Relaxed crystal structures

ScSBr (Pmmn), relaxed in r2SCAN+D4:
{"group": "Pmmn", "origin": 2, "cell": {"a": 3.758, "b": 5.091, "c": 8.07}, "sites": [["Sc", "2a", 0.25, 0.25, 0.1273], ["S", "2b", 0.25, 0.75, 0.0904], ["Br", "2b", 0.25, 0.75, 0.6407]]}

ThNBr (P4/nmm), relaxed in r2SCAN+D4:
{"group": "P4/nmm", "origin": 2, "cell": {"a": 4.088, "c": 7.705}, "sites": [["Th", "2c", 0.25, 0.25, 0.1492], ["N", "2a", 0.75, 0.25, 0], ["Br", "2c", 0.25, 0.25, 0.6364]]}

ZrBrCl (P-3m1), relaxed in r2SCAN+D4:
{"group": "P-3m1", "cell": {"a": 3.473, "c": 13.566}, "sites": [["Zr", "2d", "1/3", "2/3", 0.2398], ["Cl", "2d", "1/3", "2/3", 0.8843], ["Br", "2d", "1/3", "2/3", 0.6237]]}

ThPBr (R-3m), relaxed in r2SCAN+D4:
{"group": "R-3m", "cell": {"a": 4.639, "c": 30.041}, "sites": [["Th", "6c", 0, 0, 0.1079], ["P", "6c", 0, 0, 0.2014], ["Br", "6c", 0, 0, 0.3819]]}

ThPBr (Pmmn), relaxed in r2SCAN+D4:
{"group": "Pmmn", "origin": 2, "cell": {"a": 4.387, "b": 5.503, "c": 7.979}, "sites": [["Th", "2a", 0.25, 0.25, 0.1512], ["P", "2b", 0.25, 0.75, 0.0733], ["Br", "2b", 0.25, 0.75, 0.5925]]}

ThCBr (C2/m), relaxed in r2SCAN+D4:
{"group": "C2/m", "cell": {"a": 7.43, "b": 3.81, "c": 10.11, "beta": 94.05}, "sites": [["Th", "4i", 0.1486, 0, 0.141], ["C", "4i", 0.4268, 0, 0.0408], ["Br", "4i", 0.832, 0, 0.3422]]}

PaCBr (P4/nmm), relaxed in r2SCAN+D4:
{"group": "P4/nmm", "origin": 2, "cell": {"a": 3.945, "c": 8.143}, "sites": [["Pa", "2c", 0.25, 0.25, 0.141], ["C", "2a", 0.75, 0.25, 0], ["Br", "2c", 0.25, 0.25, 0.65]]}

TiBrCl (P-3m1), relaxed in r2SCAN+rVV10:
{"group": "P-3m1", "cell": {"a": 3.399, "c": 12.925}, "sites": [["Ti", "2d", "1/3", "2/3", 0.2389], ["Cl", "2d", "1/3", "2/3", 0.8809], ["Br", "2d", "1/3", "2/3", 0.6278]]}

HfBrCl (P3m1), relaxed in r2SCAN+rVV10:
{"group": "P3m1", "cell": {"a": 3.398, "c": 13.416}, "sites": [["Hf", "1a", 0, 0, 0.239], ["Cl", "1b", "1/3", "2/3", 0.1127], ["Br", "1b", "1/3", "2/3", 0.3776], ["Hf", "1c", "2/3", "1/3", 0.7604], ["Cl", "1a", 0, 0, 0.8867], ["Br", "1a", 0, 0, 0.6217]]}

ZrNBr (R-3m), relaxed in r2SCAN+D4:
{"group": "R-3m", "cell": {"a": 3.644, "c": 29.655}, "sites": [["Zr", "6c", 0, 0, 0.1229], ["N", "6c", 0, 0, 0.1957], ["Br", "6c", 0, 0, 0.3896]]}
